Relaxed crystal structures

BaGaN (P4/nmm), relaxed in HSE06:
{"group": "P4/nmm", "origin": 2, "cell": {"a": 4.035, "c": 8.134}, "sites": [["Ba", "2c", 0.25, 0.25, 0.6597], ["Ga", "2c", 0.25, 0.25, 0.0821], ["N", "2c", 0.25, 0.25, 0.3071]]}
